Relaxed surfaces of Ti5N4 (P-3m1)

Miller indices refer to the conventional cell with roughly a = 3.0 Å, c = 12.1 Å. A slab's termination, or an adsorbate's site, needn't be the most stable one. Unless it was free, the lattice is the bulk crystal's, which may come from another functional.

A (10-13) slab (20 N and 25 Ti atoms), relaxed in r2SCAN:
45
Lattice="2.9962 0 0 1.4981 14.3502 0 0 0 23.9937" pbc="T T F"
N 1.498 1.643 7.421
Ti 2.996 2.989 7.453
N 2.996 13.009 7.576
Ti 2.996 0.128 7.662
N 2.996 7.088 7.731
N 2.996 10.079 7.666
Ti 1.498 11.54 7.787
Ti 1.498 5.737 7.921
Ti 1.498 8.61 7.881
Ti 1.498 1.714 9.579
N 2.996 0.259 9.66
Ti 2.996 10.116 9.84
N 1.498 11.624 9.779
Ti 2.996 13.128 9.756
Ti 2.996 7.162 9.928
N 1.498 8.655 9.895
Ti 2.996 4.192 10.028
N 1.498 5.654 9.964
Ti 2.996 0.274 11.745
Ti 1.498 11.711 11.917
N 2.996 13.207 11.875
N 2.996 7.227 12.038
Ti 1.498 8.72 11.997
N 2.996 10.213 11.956
N 2.996 4.233 12.119
Ti 1.498 5.729 12.076
Ti 1.498 2.816 12.249
N 1.498 11.786 14.03
Ti 2.996 13.248 13.966
N 1.498 8.785 14.098
Ti 2.996 10.279 14.066
Ti 2.996 4.312 14.238
N 1.498 5.817 14.215
Ti 2.996 7.324 14.154
N 1.498 2.831 14.333
Ti 2.996 1.376 14.415
Ti 1.498 8.83 16.113
Ti 1.498 11.703 16.073
Ti 1.498 5.9 16.207
Ti 1.498 2.961 16.332
N 2.996 7.361 16.328
N 2.996 10.352 16.263
N 2.996 4.431 16.418
Ti 1.498 0.101 16.541
N 2.996 1.447 16.572

A (10-14) slab (24 N and 30 Ti atoms), relaxed in r2SCAN:
54
Lattice="2.9962 0 0 0 15.9078 0 0 0 25.589" pbc="T T F"
N 0 6.378 7.399
Ti 1.498 5.045 7.451
Ti 1.498 7.895 7.747
N 0 9.368 7.706
Ti 1.498 10.796 8.03
N 0 12.288 8.008
N 0 15.271 8.248
Ti 1.498 13.741 8.289
Ti 1.498 0.709 8.434
Ti 0 3.197 9.315
N 1.498 4.658 9.384
Ti 0 6.157 9.603
N 1.498 7.654 9.727
Ti 0 9.119 9.882
N 1.498 10.624 10.007
Ti 0 12.123 10.186
N 1.498 13.607 10.285
Ti 0 15.062 10.396
Ti 1.498 1.505 11.222
N 0 2.962 11.358
Ti 1.498 4.452 11.47
N 0 5.955 11.693
Ti 1.498 7.462 11.796
N 0 8.928 11.995
Ti 1.498 10.422 12.126
N 0 11.915 12.291
Ti 1.498 13.34 12.349
Ti 0 15.761 13.24
N 1.498 1.278 13.298
Ti 0 2.771 13.463
N 1.498 4.265 13.594
Ti 0 5.731 13.793
N 1.498 7.238 13.896
Ti 0 8.741 14.119
N 1.498 10.231 14.231
Ti 0 11.688 14.367
Ti 1.498 14.039 15.193
N 0 15.494 15.304
Ti 1.498 1.07 15.404
N 0 2.569 15.582
Ti 1.498 4.074 15.707
N 0 5.539 15.862
Ti 1.498 7.036 15.986
N 0 8.535 16.205
Ti 1.498 9.996 16.274
Ti 0 12.484 17.155
N 1.498 13.83 17.341
Ti 0 15.36 17.3
N 1.498 0.905 17.582
Ti 0 2.397 17.559
Ti 0 5.298 17.842
N 1.498 3.825 17.883
Ti 0 8.148 18.138
N 1.498 6.815 18.19

A (10-12) slab (20 N and 25 Ti atoms), relaxed in r2SCAN:
45
Lattice="2.9962 0 0 0 13.125 0 0 0 26.7705" pbc="T T F"
Ti 0 3.455 7.49
N 1.498 2.2 7.621
Ti 0 0.791 8.171
N 1.498 12.477 8.338
Ti 0 11.088 8.793
N 1.498 9.638 8.9
Ti 0 8.249 9.352
N 1.498 6.763 9.471
Ti 1.498 2.719 9.753
Ti 0 5.403 9.755
N 0 1.3 10.131
Ti 1.498 12.991 10.467
N 0 11.513 10.744
Ti 1.498 10.043 11.041
N 0 8.6 11.327
Ti 1.498 7.123 11.599
N 0 5.656 11.847
Ti 0 1.683 12.166
Ti 1.498 4.263 12.183
N 1.498 0.305 12.534
Ti 0 11.956 12.815
N 1.498 10.481 13.112
Ti 0 9.021 13.385
N 1.498 7.561 13.658
Ti 0 6.086 13.956
N 1.498 4.612 14.237
Ti 1.498 0.654 14.587
Ti 0 3.234 14.605
N 0 12.387 14.924
Ti 1.498 10.919 15.171
N 0 9.442 15.444
Ti 1.498 7.999 15.73
N 0 6.529 16.027
Ti 1.498 5.051 16.303
N 0 3.617 16.64
Ti 1.498 2.198 17.017
Ti 0 12.639 17.016
N 1.498 11.279 17.299
Ti 0 9.793 17.418
N 1.498 8.404 17.871
Ti 0 6.954 17.977
N 1.498 5.566 18.433
Ti 0 4.127 18.599
N 1.498 2.718 19.15
Ti 0 1.462 19.281
